Relaxed surfaces of Ti3AsN (Cmcm)

Miller indices refer to the conventional cell with roughly a = 3.3 Å, b = 10.4 Å, c = 8.0 Å. A slab's termination, or an adsorbate's site, needn't be the most stable one. Unless it was free, the lattice is the bulk crystal's, which may come from another functional.

A (130) slab (10 As, 10 N and 30 Ti atoms), relaxed in r2SCAN:
50
Lattice="7.0908 0 0 0 7.9154 0 0 0 25.2489" pbc="T T F"
As 1.864 5.937 7.188
Ti 4.37 5.937 7.708
Ti 6.77 4.432 7.779
Ti 6.77 7.441 7.779
N 4.755 0.017 7.916
As 0.672 1.979 7.933
N 4.755 3.941 7.916
Ti 2.761 0.412 8.241
Ti 2.761 3.545 8.241
Ti 5.199 1.979 8.346
Ti 2.206 5.937 9.838
As 6.744 5.937 9.756
Ti 4.675 4.359 10.071
Ti 4.675 7.514 10.071
N 2.587 0.014 10.267
N 2.587 3.944 10.267
Ti 0.542 0.435 10.476
Ti 0.542 3.523 10.476
Ti 3.053 1.979 10.66
As 5.61 1.979 10.819
As 4.537 5.937 12.094
Ti 7.089 5.937 12.257
Ti 2.465 4.381 12.355
Ti 2.465 7.493 12.355
N 0.398 0 12.624
N 0.398 3.958 12.624
Ti 5.421 0.423 12.894
Ti 5.421 3.535 12.894
Ti 0.798 1.979 12.992
As 3.35 1.979 13.155
As 2.276 5.937 14.43
Ti 4.833 5.937 14.589
Ti 0.254 4.393 14.772
Ti 0.254 7.48 14.772
N 5.299 3.972 14.982
N 5.299 7.901 14.982
Ti 3.212 0.401 15.178
Ti 3.212 3.556 15.178
Ti 5.68 1.979 15.411
As 1.142 1.979 15.493
Ti 2.688 5.937 16.903
Ti 5.125 4.37 17.008
Ti 5.125 7.503 17.008
N 3.131 3.974 17.333
As 0.124 5.937 17.316
N 3.131 7.899 17.333
Ti 1.116 0.474 17.47
Ti 3.516 1.979 17.541
Ti 1.116 3.483 17.47
As 6.023 1.979 18.061

A (131) slab (20 As, 20 N and 60 Ti atoms), relaxed in r2SCAN:
100
Lattice="8.5557 0 0 -3.698 13.691 0 0 0 26.0075" pbc="T T F"
N 0.092 0.443 7.594
Ti -0.198 2.223 7.926
Ti -2.036 8.958 7.932
As 0.795 4.578 8.015
As -1.108 11.336 8.063
Ti 1.804 0.078 8.335
As 3.012 11.158 8.324
As 4.902 4.35 8.358
Ti -0.029 6.992 8.38
N 3.592 1.052 8.462
Ti 2.804 6.078 8.456
N 1.755 7.885 8.486
Ti 0.908 12.91 8.467
Ti 2.636 2.878 8.715
Ti 0.788 9.706 8.693
Ti 3.563 8.732 8.837
Ti 5.391 1.891 8.869
Ti 3.825 13.581 9.14
Ti 5.675 6.764 9.305
N 7.302 2.02 9.616
N 5.444 8.862 9.63
Ti 5.237 10.905 9.948
Ti 7.109 4.084 9.967
Ti 0.598 2.011 10.619
Ti -1.257 8.859 10.579
Ti 3.4 1.061 10.661
As -0.635 6.392 10.714
Ti 1.549 7.912 10.67
N 0.554 9.824 10.743
As -2.52 13.228 10.68
N 2.406 2.979 10.759
Ti 1.426 4.845 10.827
As 3.644 6.355 10.79
Ti -0.427 11.694 10.812
As 1.811 13.215 10.764
Ti 4.267 3.88 10.92
Ti 2.412 10.735 10.898
Ti 6.34 1.904 11.525
Ti 4.48 8.738 11.535
N 4.231 10.812 11.847
N 6.101 3.973 11.864
Ti 4 12.888 12.245
Ti 5.859 6.044 12.256
Ti -0.621 4.045 12.818
Ti -2.478 10.894 12.783
Ti 2.204 3.074 12.88
Ti 0.351 9.926 12.864
As 4.271 1.488 13.021
As -0.03 1.557 12.987
N 1.204 4.942 13.014
As 2.405 8.324 13.033
As -1.862 8.412 12.975
N -0.661 11.794 12.994
Ti 0.192 6.81 13.144
Ti -1.661 13.662 13.127
Ti 3.022 5.842 13.224
Ti 1.165 12.691 13.189
Ti 5.099 3.847 13.763
Ti 3.24 10.692 13.752
N 2.998 12.762 14.143
N 4.868 5.923 14.161
Ti 6.457 1.141 14.483
Ti 4.619 7.998 14.473
Ti 6.687 6.001 15.109
Ti 4.832 12.855 15.088
N 1.836 0.066 15.248
As 7.288 3.521 15.244
Ti 0.971 5.041 15.195
As 5.455 10.381 15.217
Ti -0.883 11.89 15.18
Ti 0.842 1.984 15.346
As 3.063 3.508 15.328
N -0.011 6.912 15.265
Ti -1.006 8.823 15.337
As 1.178 10.344 15.293
Ti 3.643 1.034 15.388
Ti 1.8 7.877 15.429
Ti 1.991 12.652 16.041
Ti 3.863 5.831 16.059
N 5.496 1.024 16.392
N 3.656 7.874 16.378
Ti 3.424 9.972 16.703
Ti 5.274 3.155 16.868
Ti 7.406 1.153 17.139
Ti 5.536 8.003 17.17
Ti 1.605 0.167 17.293
Ti -0.245 7.03 17.315
N 0.65 1.993 17.545
Ti -0.365 3.826 17.54
N -1.212 8.85 17.521
Ti 0.573 9.743 17.627
Ti -2.261 10.658 17.552
As 4.197 12.386 17.649
Ti 2.437 2.967 17.673
As 6.087 5.577 17.683
As 1.652 5.4 17.944
As -0.252 12.157 17.993
Ti 4.44 0.822 18.081
Ti 2.58 7.778 18.076
N 4.15 2.601 18.414
